Relaxed point defects in GeTe (R3m)

Each is one defect in a periodic cell, named by the atoms that it adds and removes. Nearby atoms may have rearranged, and its site needn't be the most stable one. Unless it was free, the lattice is the bulk crystal's, which may come from another functional.

One Ge vacancy (Ge31Te32), relaxed in r2SCAN+rVV10:
63
Lattice="-8.3439 -4.8173 7.2068 0 9.6347 7.2068 -8.3439 4.8173 -7.2068" pbc="T T T"
Te -10.441 3.607 -2.522
Te -6.247 3.607 -2.522
Te -8.344 7.239 -2.522
Ge -8.344 2.456 -1.124
Ge -10.39 5.999 -1.124
Ge -6.298 5.998 -1.124
Ge -12.572 2.376 -0.966
Ge -4.116 2.376 -0.965
Ge -8.343 9.698 -0.968
Te -14.594 1.208 1.073
Te -10.409 1.209 1.073
Te -6.279 1.209 1.074
Te -2.093 1.209 1.073
Te -12.5 4.833 1.073
Te -8.344 4.817 1.054
Te -4.187 4.833 1.074
Te -10.435 8.409 1.073
Te -6.252 8.409 1.073
Te -8.343 12.035 1.073
Ge -12.556 0.05 2.486
Ge -8.344 -0.008 2.544
Ge -4.132 0.049 2.487
Ge -14.578 3.553 2.486
Ge -10.43 3.613 2.514
Ge -6.258 3.613 2.515
Ge -2.109 3.554 2.487
Ge -12.522 7.23 2.543
Ge -8.344 7.226 2.514
Ge -4.166 7.23 2.544
Ge -10.366 10.849 2.486
Ge -6.321 10.849 2.486
Te -10.425 -1.211 4.7
Te -6.263 -1.21 4.699
Te -12.524 2.403 4.668
Te -8.344 2.41 4.684
Te -4.163 2.403 4.669
Te -14.604 6.028 4.699
Te -10.428 6.021 4.683
Te -6.259 6.021 4.684
Te -2.083 6.029 4.699
Te -12.523 9.633 4.699
Te -8.343 9.645 4.669
Te -4.164 9.633 4.701
Ge -8.344 -2.414 6.15
Ge -10.431 1.193 6.129
Ge -6.257 1.193 6.129
Ge -12.526 4.822 6.129
Ge -8.344 4.817 6.136
Ge -4.161 4.822 6.129
Ge -14.607 8.433 6.149
Ge -10.439 8.437 6.129
Ge -6.248 8.437 6.13
Ge -2.08 8.433 6.15
Te -8.343 -0.018 8.274
Te -10.427 3.614 8.29
Te -6.26 3.614 8.29
Te -12.531 7.235 8.273
Te -8.344 7.223 8.29
Te -4.156 7.235 8.274
Ge -8.344 2.395 9.736
Ge -10.442 6.028 9.735
Ge -6.246 6.028 9.736
Te -8.344 4.817 11.877
